Relaxed structures from a DFT study of interstitial H near the interface of SiO2 on Si(001) under 1.5% biaxial tension

They can include metastable forms and reference structures, such as a clean host or a free molecule. Learned potentials proposed many of the starting structures, and made any amorphous part.

A periodic cell (H7O69Si133, charge -1), relaxed in r2SCAN:
209
Lattice="11.0519 0 0 0 11.0519 0 0.5807 0.1501 29.684" pbc="T T T"
O 8.446 2.744 0.249
O 2.851 8.32 0.154
Si 4.455 4.178 0.646
Si 1.692 7.217 0.604
Si 3.978 9.449 0.628
Si 1.316 1.281 0.703
Si 9.295 9.247 0.716
Si 7.355 1.604 0.761
Si 9.564 3.819 0.841
Si 7.583 7.505 0.752
Si 2.868 5.509 1.841
Si 8.446 5.604 1.945
Si 0.093 8.333 1.946
Si 5.669 8.335 1.911
Si 2.868 0.025 1.964
Si 5.76 2.819 2.039
Si 0.051 2.646 2.143
Si 8.424 11.014 2.055
Si 4.295 6.877 3.236
Si 4.292 1.407 3.297
Si 1.508 4.146 3.282
Si 9.86 6.893 3.341
Si 1.471 9.708 3.325
Si 7.083 4.233 3.369
Si 6.95 9.716 3.364
Si 9.777 1.285 3.476
Si 2.898 2.784 4.644
Si 2.898 8.282 4.598
Si 8.404 8.296 4.642
Si 5.623 0.043 4.714
Si 8.422 2.782 4.707
Si 0.166 5.516 4.685
Si 5.643 5.557 4.683
Si 0.14 11.015 4.772
Si 1.522 1.402 6.029
Si 7.022 1.418 6.047
Si 9.829 4.141 6.037
Si 4.269 4.163 6.016
Si 1.542 6.916 6.005
Si 7.034 6.934 6.024
Si 4.243 9.671 6.005
Si 9.773 9.645 6.053
Si 5.644 2.794 7.375
Si 11.195 2.763 7.393
Si 2.904 5.546 7.377
Si 8.425 5.53 7.352
Si 5.643 8.316 7.368
Si 11.184 8.272 7.359
Si 2.883 11.059 7.363
Si 8.409 11.069 7.384
Si 4.265 1.4 8.696
Si 9.796 1.39 8.747
Si 1.531 4.146 8.724
Si 7.042 4.164 8.714
Si 4.279 6.933 8.741
Si 9.813 6.893 8.705
Si 1.496 9.676 8.703
Si 7.012 9.7 8.729
Si 8.413 8.28 10.022
Si 5.623 0.05 10.062
Si 2.923 2.775 10.072
Si 8.397 2.783 10.086
Si 5.68 5.544 10.07
Si 11.191 5.513 10.052
Si 2.879 8.33 10.075
Si 11.187 11.043 10.073
Si 1.55 1.373 11.398
Si 6.97 1.429 11.438
Si 4.327 4.152 11.427
Si 9.799 4.166 11.416
Si 1.518 6.892 11.392
Si 7.063 6.921 11.42
Si 9.778 9.638 11.376
Si 4.237 9.758 11.429
Si 11.213 2.758 12.681
Si 2.945 5.535 12.732
Si 11.12 8.203 12.707
Si 5.652 8.354 12.682
Si 8.341 11.014 12.666
Si 8.454 5.559 12.803
Si 2.906 0.085 12.867
Si 5.638 2.808 12.889
Si 9.752 1.342 13.902
Si 1.58 4.105 14.015
Si 1.453 9.58 13.968
Si 4.332 6.996 14.051
Si 6.985 9.684 14.097
Si 7.102 4.213 14.202
Si 9.835 6.878 14.228
Si 4.223 1.533 14.35
Si 11.017 10.887 15.197
Si 8.571 2.731 15.386
Si 2.863 8.321 15.362
Si 8.38 8.321 15.445
Si 0.337 5.431 15.491
Si 5.851 5.831 15.47
Si 5.68 11.104 15.487
Si 2.954 3.208 15.766
O 1.06 0.807 15.924
H 1.827 4.366 16.352
Si 10.392 3.638 16.628
Si 7.405 1.174 16.722
Si 4.123 9.773 16.69
Si 9.506 9.901 16.71
Si 4.286 4.807 16.772
Si 1.88 6.686 16.762
Si 7.029 7.228 17.038
Si 0.908 1.919 17.086
O 2.473 2.359 17.163
O 8.47 11.075 17.256
O 3.239 5.951 17.363
H 3.23 10.673 17.474
O 6.859 2.063 17.993
H 9.976 4.007 18.003
O 5.125 4.131 18.008
O 1.062 7.316 18.039
O 10.121 9.116 18.027
Si 5.507 8.647 18.161
O 11.39 1.12 18.382
Si 6.439 3.473 18.668
O 7.697 4.517 18.687
Si 10.746 7.793 18.741
O 9.683 6.551 18.751
Si 8.109 6.097 18.897
O 6.121 9.933 19.024
O 4.926 7.631 19.333
Si 11.142 1.187 19.964
O 5.994 3.135 20.178
O 11.15 8.25 20.25
O 9.546 1.143 20.318
O 0.774 2.552 20.48
O 7.825 6.368 20.499
Si 5.811 10.515 20.505
O 4.854 0.765 20.566
O 0.733 10.886 20.613
O 3.386 2.907 20.782
Si 4.7 7.779 20.928
Si 4.869 2.327 21.001
O 1.76 4.967 21.095
O 7.223 10.977 21.129
Si 11.106 9.543 21.219
Si 1.914 3.341 21.307
O 3.169 7.339 21.252
O 5.057 9.321 21.331
Si 8.767 0.23 21.419
O 9.544 9.866 21.534
O 5.651 6.801 21.798
Si 2.447 6.11 22.021
Si 7.134 6.181 21.954
O 7.08 4.624 22.441
O 5.347 2.533 22.543
O 0.82 9.206 22.599
O 8.855 1.02 22.819
O 1.649 2.899 22.839
O 3.591 5.302 22.839
O 1.404 6.703 23.107
O 7.885 7.027 23.125
Si 6.314 3.532 23.376
H 2.095 3.362 23.555
Si 0.72 8.04 23.708
O 10.239 7.712 24.026
O 7.32 2.595 24.24
Si 8.222 1.245 24.274
O 5.41 4.374 24.428
Si 4.022 5.187 24.378
Si 8.759 7.292 24.458
O 7.354 10.966 24.681
O 2.805 4.33 25.042
O 4.19 6.655 25.026
O 1.427 8.526 25.07
O 9.477 1.493 25.272
O 8.843 5.896 25.299
O 8.161 8.512 25.371
O 5.63 8.898 25.438
H 2.871 10.581 25.431
Si 7.054 9.679 25.641
O 0.818 2.751 25.868
Si 4.711 7.732 26.122
Si 2.239 9.452 26.123
Si 2.1 3.634 26.321
Si 10.381 2.272 26.358
O 9.584 3.653 26.721
Si 9.147 5.226 26.743
O 3.413 8.488 26.752
O 3.224 2.694 27.004
O 5.453 4.167 27.129
O 7.034 10.324 27.139
O 5.574 6.863 27.205
O 1.217 10.063 27.236
O 1.672 4.828 27.312
O 5.447 1.452 27.45
O 10.368 6.08 27.422
O 10.638 1.172 27.538
O 7.772 5.355 27.586
Si 4.673 2.855 27.704
Si 6.177 5.47 27.8
Si 6.249 0.234 28.186
Si 11.287 10.893 28.234
Si 0.618 5.586 28.27
O 10.154 9.88 28.824
O 1.432 6.796 28.976
H 7.872 7.414 29.001
O 5.197 10.349 28.992
O 7.327 0.956 29.148
O 4.487 3.172 29.284
O 11.109 4.5 29.317
H 2.43 2.345 29.372
O 5.877 5.408 29.398
O 1.04 0.298 29.556

A periodic cell (H7O69Si133, charge -1), relaxed in r2SCAN:
209
Lattice="11.0519 0 0 0 11.0519 0 0.5807 0.1501 29.684" pbc="T T T"
O 8.438 2.753 0.249
O 2.844 8.326 0.155
Si 4.449 4.188 0.645
Si 1.687 7.223 0.607
Si 3.967 9.458 0.633
Si 1.308 1.285 0.703
Si 7.577 7.512 0.75
Si 9.287 9.256 0.715
Si 7.346 1.614 0.763
Si 9.56 3.824 0.841
Si 2.863 5.516 1.842
Si 8.441 5.611 1.943
Si 0.086 8.341 1.946
Si 5.663 8.342 1.909
Si 2.857 0.03 1.968
Si 5.752 2.827 2.04
Si 0.045 2.65 2.144
Si 8.416 11.022 2.054
Si 4.291 6.884 3.236
Si 4.285 1.414 3.297
Si 1.503 4.152 3.281
Si 9.855 6.899 3.339
Si 1.464 9.713 3.328
Si 7.078 4.241 3.368
Si 6.945 9.722 3.363
Si 9.77 1.291 3.477
Si 2.892 2.791 4.644
Si 2.893 8.286 4.597
Si 8.4 8.301 4.641
Si 5.617 0.049 4.712
Si 8.416 2.788 4.705
Si 0.161 5.522 4.684
Si 5.638 5.564 4.682
Si 0.133 11.022 4.773
Si 1.517 1.41 6.029
Si 7.017 1.424 6.045
Si 9.822 4.147 6.035
Si 4.264 4.168 6.015
Si 1.538 6.921 6.006
Si 7.03 6.939 6.022
Si 4.239 9.675 6.002
Si 9.769 9.649 6.053
Si 5.641 2.799 7.373
Si 11.188 2.772 7.392
Si 2.899 5.548 7.379
Si 8.419 5.534 7.351
Si 5.639 8.32 7.365
Si 11.182 8.278 7.36
Si 2.88 11.065 7.358
Si 8.405 11.074 7.38
Si 4.262 1.404 8.692
Si 9.791 1.395 8.743
Si 1.522 4.153 8.727
Si 7.04 4.164 8.716
Si 4.278 6.935 8.736
Si 9.811 6.895 8.701
Si 1.496 9.685 8.702
Si 7.011 9.704 8.723
Si 8.413 8.284 10.014
Si 5.624 0.054 10.056
Si 2.914 2.772 10.066
Si 8.403 2.788 10.089
Si 5.672 5.54 10.069
Si 11.184 5.523 10.059
Si 2.876 8.328 10.067
Si 11.187 11.057 10.071
Si 1.529 1.397 11.411
Si 6.97 1.431 11.435
Si 4.291 4.166 11.42
Si 9.817 4.155 11.429
Si 1.525 6.894 11.396
Si 7.06 6.924 11.406
Si 4.245 9.747 11.412
Si 9.774 9.651 11.365
Si 11.267 2.821 12.741
Si 11.129 8.229 12.699
Si 5.658 8.347 12.676
Si 8.353 11.02 12.666
Si 2.894 5.507 12.757
Si 8.445 5.55 12.788
Si 2.882 11.104 12.833
Si 5.615 2.818 12.862
Si 9.781 1.357 13.875
Si 4.323 6.972 14.011
Si 1.458 9.58 14.006
Si 7.023 9.648 14.088
Si 1.723 4.014 14.162
Si 7.066 4.216 14.181
Si 9.836 6.889 14.186
Si 4.268 1.417 14.269
Si 11.056 10.947 15.22
Si 8.528 2.719 15.325
Si 11.331 5.432 15.347
Si 2.872 8.262 15.357
Si 5.801 5.815 15.462
Si 8.407 8.31 15.472
Si 5.714 11.045 15.485
O 1.063 0.926 15.94
Si 3.56 2.586 16.253
Si 10.268 3.732 16.554
Si 7.404 1.19 16.715
Si 1.816 6.613 16.701
Si 4.123 9.73 16.673
Si 9.53 9.933 16.712
Si 4.314 4.697 16.802
Si 7.025 7.198 17.044
H 4.47 1.744 17.123
Si 0.769 2.066 17.058
O 2.261 2.619 17.311
O 3.042 5.657 17.254
O 8.473 11.093 17.251
H 3.203 10.63 17.427
H 9.85 4.127 17.914
O 6.902 2.143 17.959
O 1.054 7.292 17.989
O 10.151 9.143 18.022
O 5.247 4.354 18.123
Si 5.51 8.642 18.166
O 11.212 1.238 18.329
Si 6.494 3.518 18.716
Si 10.768 7.809 18.724
O 7.779 4.519 18.814
O 9.687 6.59 18.771
Si 8.124 6.119 18.938
O 6.108 9.934 19.03
O 4.901 7.628 19.324
Si 11.075 1.24 19.926
O 6.015 3.081 20.187
O 11.202 8.272 20.221
O 9.495 1.195 20.345
O 0.756 2.578 20.449
O 7.822 6.445 20.526
Si 5.787 10.514 20.512
O 0.693 10.927 20.525
O 4.817 0.754 20.582
O 3.381 2.93 20.738
Si 4.677 7.775 20.921
Si 4.849 2.323 20.994
O 1.737 4.979 21.087
O 7.194 10.985 21.145
O 3.144 7.346 21.235
Si 11.102 9.58 21.166
Si 1.905 3.351 21.276
O 5.038 9.313 21.329
Si 8.743 0.235 21.419
O 9.53 9.872 21.464
O 5.62 6.795 21.796
Si 2.411 6.128 22.012
Si 7.114 6.205 21.965
O 7.065 4.638 22.424
O 5.304 2.554 22.54
O 0.803 9.266 22.561
O 8.852 0.976 22.844
O 1.66 2.887 22.805
O 3.548 5.325 22.843
O 1.358 6.747 23.074
O 7.844 7.045 23.151
Si 6.292 3.547 23.358
H 2.109 3.344 23.523
Si 0.693 8.097 23.67
O 10.207 7.784 23.994
O 7.302 2.602 24.209
Si 8.197 1.248 24.28
O 5.397 4.399 24.412
Si 4 5.199 24.375
Si 8.748 7.326 24.46
O 7.315 10.983 24.698
O 2.795 4.325 25.038
O 4.162 6.664 25.03
O 1.412 8.574 25.029
O 9.442 1.512 25.286
O 8.874 5.93 25.295
O 8.141 8.531 25.387
O 5.606 8.908 25.447
H 2.866 10.613 25.437
Si 7.028 9.691 25.654
O 0.798 2.756 25.864
Si 4.68 7.744 26.124
Si 2.217 9.48 26.106
Si 2.08 3.64 26.317
Si 10.36 2.289 26.362
O 9.574 3.678 26.723
Si 9.139 5.252 26.742
O 3.377 8.502 26.741
O 3.2 2.704 27.012
O 5.429 4.18 27.123
O 5.537 6.877 27.213
O 1.187 10.082 27.216
O 7.013 10.331 27.153
O 1.648 4.843 27.296
O 5.43 1.465 27.449
O 10.349 6.099 27.448
O 10.616 1.192 27.545
O 7.747 5.38 27.557
Si 4.654 2.866 27.704
Si 6.154 5.484 27.793
Si 6.23 0.25 28.192
Si 11.271 10.909 28.229
Si 0.607 5.594 28.274
O 10.143 9.894 28.824
O 1.429 6.798 28.98
H 7.867 7.419 29
O 5.177 10.368 28.999
O 7.311 0.971 29.15
O 4.477 3.183 29.284
O 11.111 4.499 29.319
H 2.429 2.353 29.38
O 5.874 5.413 29.394
O 1.037 0.307 29.545

A periodic cell (H7O69Si133, charge +1), relaxed in r2SCAN:
209
Lattice="11.0519 0 0 0 11.0519 0 0.5807 0.1501 29.684" pbc="T T T"
O 8.447 2.741 0.245
O 2.853 8.31 0.155
Si 4.451 4.175 0.637
Si 1.692 7.211 0.598
Si 3.975 9.442 0.625
Si 1.314 1.265 0.689
Si 7.583 7.497 0.742
Si 9.291 9.241 0.711
Si 7.355 1.601 0.751
Si 9.569 3.811 0.831
Si 2.869 5.505 1.836
Si 8.45 5.599 1.931
Si 0.095 8.333 1.939
Si 5.671 8.328 1.901
Si 2.869 0.018 1.955
Si 5.762 2.818 2.028
Si 8.427 11.012 2.048
Si 0.057 2.637 2.131
Si 4.3 6.872 3.226
Si 4.297 1.401 3.278
Si 1.511 4.138 3.268
Si 9.865 6.888 3.324
Si 1.477 9.707 3.317
Si 7.088 4.231 3.355
Si 6.955 9.711 3.35
Si 9.785 1.282 3.467
Si 2.905 2.775 4.622
Si 2.907 8.28 4.584
Si 8.413 8.292 4.622
Si 5.628 0.041 4.695
Si 8.43 2.783 4.691
Si 0.172 5.512 4.667
Si 5.651 5.554 4.671
Si 0.152 11.018 4.764
Si 1.54 1.405 6.025
Si 7.03 1.415 6.022
Si 4.274 4.148 5.99
Si 9.834 4.145 6.021
Si 1.55 6.911 5.982
Si 7.047 6.932 6.007
Si 9.785 9.641 6.028
Si 4.256 9.668 5.988
Si 5.655 2.788 7.349
Si 2.911 5.531 7.343
Si 8.438 5.536 7.34
Si 0.143 8.27 7.334
Si 5.661 8.316 7.348
Si 8.421 11.066 7.349
Si 0.154 2.777 7.378
Si 2.905 11.055 7.354
Si 4.297 1.393 8.687
Si 9.805 1.39 8.706
Si 1.531 4.17 8.716
Si 7.047 4.162 8.685
Si 4.295 6.906 8.689
Si 9.824 6.91 8.693
Si 1.511 9.665 8.678
Si 7.043 9.699 8.705
Si 2.932 2.779 10.029
Si 8.412 2.784 10.04
Si 5.695 5.546 10.042
Si 2.897 8.281 10.016
Si 8.435 8.295 10.021
Si 11.188 11.04 10.027
Si 11.198 5.555 10.061
Si 5.676 11.094 10.051
Si 1.549 1.372 11.332
Si 4.297 9.659 11.328
Si 7.042 1.426 11.434
Si 4.317 4.161 11.381
Si 9.779 4.188 11.371
Si 1.533 6.934 11.423
Si 7.075 6.926 11.399
Si 9.8 9.667 11.379
Si 11.198 2.776 12.598
Si 2.97 5.549 12.728
Si 5.688 8.331 12.698
Si 2.919 11.008 12.664
Si 8.422 11.037 12.726
Si 5.663 2.827 12.805
Si 8.436 5.563 12.794
Si 11.159 8.307 12.764
Si 1.506 4.141 13.946
Si 4.311 1.279 14.028
Si 9.846 1.42 13.955
Si 4.344 6.979 14.071
Si 1.535 9.684 14.069
Si 7.037 9.678 14.106
Si 7.043 4.235 14.194
Si 9.823 6.938 14.18
Si 2.708 2.527 15.178
Si 11.277 0.142 15.343
Si 8.512 2.766 15.345
Si 11.283 5.488 15.395
Si 2.896 8.297 15.399
Si 5.746 5.763 15.548
Si 8.453 8.386 15.511
Si 5.69 11.068 15.494
O 1.425 1.498 16.022
O 3.547 3.259 16.37
Si 10.169 3.833 16.621
Si 7.38 1.236 16.714
Si 1.79 6.669 16.731
Si 4.129 9.767 16.728
Si 9.621 10.056 16.777
Si 4.202 4.664 16.914
Si 7.013 7.232 17.063
O 8.487 0.114 17.233
O 2.959 5.656 17.304
Si 0.722 2.34 17.384
H 3.197 10.706 17.426
O 6.801 2.154 17.936
H 9.748 4.313 17.946
O 0.989 7.332 17.985
H 1.847 2.996 18.059
O 10.154 9.217 18.08
O 5.082 4.238 18.198
Si 5.504 8.658 18.216
O 11.175 1.163 18.335
O 9.619 6.635 18.747
Si 6.412 3.499 18.76
O 7.655 4.551 18.78
Si 10.718 7.837 18.764
Si 8.062 6.139 18.967
O 6.119 9.925 19.08
O 4.875 7.612 19.32
Si 11.046 1.159 19.971
O 5.999 3.032 20.229
O 11.156 8.232 20.264
O 9.466 1.116 20.352
O 0.739 2.508 20.446
O 0.683 10.856 20.538
O 4.809 0.716 20.626
O 7.814 6.42 20.555
Si 5.774 10.474 20.58
O 3.354 2.868 20.752
Si 4.64 7.726 20.932
Si 4.827 2.282 21.053
O 1.709 4.915 21.096
O 3.108 7.281 21.211
Si 11.092 9.53 21.235
O 7.18 10.921 21.218
Si 1.88 3.292 21.304
O 4.999 9.263 21.345
Si 8.726 0.193 21.484
O 9.529 9.84 21.545
O 5.594 6.741 21.776
Si 2.389 6.07 22.023
Si 7.088 6.169 21.997
O 7.049 4.598 22.429
O 5.279 2.53 22.585
O 0.828 9.214 22.598
O 1.625 2.816 22.82
O 3.54 5.279 22.838
O 8.85 0.995 22.863
O 1.344 6.692 23.084
O 7.795 7.02 23.177
Si 6.281 3.525 23.396
H 2.048 3.277 23.554
Si 0.68 8.034 23.703
O 10.179 7.739 23.956
O 7.289 2.583 24.242
Si 8.193 1.234 24.313
O 5.39 4.398 24.427
Si 3.982 5.179 24.381
Si 8.73 7.296 24.474
O 7.319 10.955 24.693
O 2.779 4.295 25.029
O 4.139 6.653 25.015
O 1.37 8.491 25.078
O 9.438 1.491 25.312
O 8.867 5.899 25.3
O 8.145 8.51 25.396
O 5.607 8.883 25.436
H 2.816 10.553 25.38
Si 7.026 9.667 25.656
O 0.793 2.739 25.873
Si 4.674 7.725 26.114
Si 2.198 9.439 26.107
Si 2.076 3.621 26.323
Si 10.359 2.273 26.384
O 9.571 3.659 26.743
O 3.378 8.487 26.739
Si 9.136 5.232 26.754
O 3.2 2.688 27.016
O 5.432 4.159 27.126
O 7.013 10.313 27.15
O 5.532 6.853 27.197
O 1.192 10.066 27.224
O 1.653 4.834 27.293
O 5.432 1.449 27.451
O 10.348 6.085 27.451
O 10.623 1.179 27.566
O 7.747 5.368 27.568
Si 4.654 2.848 27.705
Si 6.152 5.468 27.789
Si 6.234 0.234 28.188
Si 11.274 10.888 28.234
Si 0.612 5.585 28.268
O 10.142 9.872 28.823
O 1.432 6.79 28.978
H 7.872 7.406 28.993
O 5.184 10.351 28.998
O 7.318 0.952 29.149
O 4.475 3.166 29.289
O 11.125 4.49 29.32
H 2.424 2.325 29.355
O 5.866 5.407 29.391
O 1.034 0.274 29.563

A periodic cell (H7O69Si133, charge +1), relaxed in HSE06:
209
Lattice="11.0519 0 0 0 11.0519 0 0.5807 0.1501 29.684" pbc="T T T"
O 2.861 8.301 0.189
O 8.443 2.74 0.283
Si 1.7 7.202 0.625
Si 1.32 1.258 0.71
Si 4.46 4.18 0.652
Si 9.303 9.243 0.739
Si 3.98 9.434 0.653
Si 7.354 1.597 0.776
Si 7.595 7.497 0.782
Si 9.567 3.808 0.861
Si 2.882 5.505 1.861
Si 5.677 8.324 1.928
Si 5.759 2.813 2.046
Si 8.453 5.594 1.965
Si 0.101 8.325 1.961
Si 2.864 11.057 1.98
Si 0.06 2.631 2.149
Si 8.429 11.01 2.07
Si 4.305 6.87 3.25
Si 4.294 1.395 3.294
Si 1.516 4.134 3.282
Si 9.869 6.884 3.346
Si 1.477 9.697 3.341
Si 7.084 4.226 3.375
Si 6.958 9.708 3.369
Si 9.786 1.28 3.485
Si 2.905 2.77 4.636
Si 2.909 8.274 4.602
Si 8.414 8.288 4.635
Si 5.628 0.038 4.707
Si 8.429 2.779 4.704
Si 0.177 5.507 4.68
Si 5.652 5.55 4.689
Si 0.152 11.014 4.779
Si 1.539 1.401 6.034
Si 7.03 1.411 6.031
Si 4.273 4.144 6
Si 9.835 4.142 6.029
Si 1.552 6.906 5.994
Si 7.048 6.929 6.017
Si 9.783 9.637 6.038
Si 4.257 9.665 5.999
Si 8.439 5.532 7.345
Si 0.143 8.266 7.338
Si 0.152 2.773 7.382
Si 5.654 2.785 7.354
Si 2.911 5.526 7.35
Si 5.661 8.313 7.354
Si 2.905 11.052 7.359
Si 8.42 11.063 7.354
Si 4.295 1.39 8.688
Si 9.803 1.387 8.707
Si 1.528 4.166 8.717
Si 7.046 4.159 8.684
Si 4.294 6.903 8.691
Si 9.823 6.907 8.693
Si 1.509 9.661 8.678
Si 7.042 9.697 8.706
Si 2.93 2.775 10.024
Si 8.407 2.78 10.036
Si 5.694 5.543 10.038
Si 2.894 8.277 10.013
Si 8.433 8.292 10.016
Si 11.186 11.036 10.022
Si 5.673 11.092 10.048
Si 11.197 5.553 10.057
Si 1.547 1.367 11.322
Si 4.293 9.657 11.318
Si 7.037 1.423 11.428
Si 4.315 4.157 11.371
Si 9.774 4.187 11.36
Si 1.53 6.931 11.419
Si 7.072 6.924 11.389
Si 9.798 9.664 11.37
Si 11.192 2.773 12.577
Si 2.969 5.545 12.716
Si 5.683 8.328 12.683
Si 2.915 11.005 12.652
Si 8.417 11.031 12.712
Si 5.656 2.824 12.794
Si 8.432 5.562 12.779
Si 11.156 8.307 12.754
Si 9.841 1.419 13.931
Si 1.498 4.135 13.922
Si 4.304 1.275 14.017
Si 4.341 6.978 14.055
Si 1.533 9.685 14.056
Si 7.031 9.673 14.088
Si 7.035 4.238 14.174
Si 9.815 6.937 14.16
Si 2.694 2.523 15.162
Si 11.274 0.15 15.322
Si 8.505 2.765 15.311
Si 11.28 5.488 15.362
Si 2.895 8.296 15.381
Si 5.744 5.766 15.53
Si 8.443 8.383 15.492
Si 5.687 11.062 15.475
O 1.403 1.494 16.004
O 3.532 3.264 16.345
Si 10.157 3.838 16.58
Si 7.377 1.237 16.684
Si 1.785 6.665 16.703
Si 4.132 9.761 16.712
Si 9.613 10.055 16.743
Si 4.195 4.663 16.887
Si 7.008 7.231 17.054
O 8.482 0.113 17.194
O 2.955 5.655 17.274
Si 0.702 2.347 17.363
H 3.2 10.701 17.404
O 6.805 2.162 17.901
H 9.72 4.333 17.893
O 0.974 7.321 17.95
H 1.835 3.002 18.025
O 10.151 9.209 18.034
O 5.082 4.231 18.162
Si 5.501 8.657 18.21
O 11.151 1.19 18.329
Si 6.409 3.498 18.732
O 9.612 6.641 18.741
Si 10.713 7.84 18.734
O 7.648 4.552 18.76
Si 8.061 6.135 18.959
O 6.109 9.928 19.067
O 4.881 7.619 19.322
Si 11.041 1.184 19.966
O 5.989 3.029 20.196
O 11.165 8.256 20.222
O 9.469 1.148 20.37
O 0.746 2.526 20.434
O 7.816 6.4 20.549
O 0.678 10.877 20.518
O 4.804 0.718 20.61
Si 5.774 10.481 20.565
O 3.353 2.873 20.746
Si 4.653 7.735 20.933
Si 4.825 2.283 21.032
O 1.72 4.922 21.112
O 3.127 7.28 21.215
Si 11.088 9.545 21.199
O 7.181 10.936 21.191
Si 1.884 3.299 21.303
O 5.005 9.273 21.337
Si 8.725 0.198 21.472
O 9.523 9.845 21.495
O 5.617 6.765 21.78
Si 2.395 6.084 22.033
Si 7.102 6.171 21.997
O 7.036 4.605 22.436
O 5.285 2.529 22.559
O 0.81 9.229 22.567
O 1.627 2.81 22.812
O 8.845 0.956 22.873
O 3.535 5.298 22.861
O 1.342 6.721 23.072
O 7.832 7.008 23.171
Si 6.273 3.518 23.387
H 2.033 3.27 23.552
Si 0.682 8.065 23.688
O 10.191 7.767 23.976
O 7.285 2.572 24.218
Si 8.189 1.228 24.315
O 5.372 4.364 24.427
Si 3.979 5.171 24.398
Si 8.745 7.306 24.478
O 7.314 10.96 24.721
O 2.768 4.3 25.046
O 4.16 6.636 25.039
O 1.393 8.544 25.041
O 9.435 1.508 25.304
O 8.892 5.918 25.314
O 8.137 8.515 25.39
H 2.846 10.584 25.428
O 5.607 8.878 25.465
Si 7.022 9.668 25.675
O 0.797 2.733 25.891
Si 4.674 7.718 26.135
Si 2.205 9.454 26.112
Si 2.076 3.619 26.34
Si 10.357 2.272 26.385
O 9.577 3.664 26.742
O 3.368 8.477 26.738
Si 9.147 5.237 26.762
O 3.21 2.698 27.028
O 5.45 4.153 27.144
O 5.524 6.847 27.223
O 1.181 10.059 27.223
O 7.004 10.313 27.169
O 1.647 4.819 27.319
O 5.428 1.448 27.489
O 10.356 6.078 27.473
O 10.608 1.164 27.555
O 7.752 5.38 27.565
Si 4.66 2.853 27.724
Si 6.161 5.466 27.804
Si 6.235 0.232 28.215
Si 11.273 10.888 28.237
Si 0.614 5.575 28.296
O 10.156 9.874 28.854
O 1.442 6.768 29.01
H 7.889 7.396 29.035
O 5.195 10.349 29.035
O 7.319 0.949 29.174
O 4.471 3.185 29.301
H 2.466 2.327 29.407
O 11.116 4.493 29.351
O 5.886 5.4 29.406
O 1.045 0.296 29.546
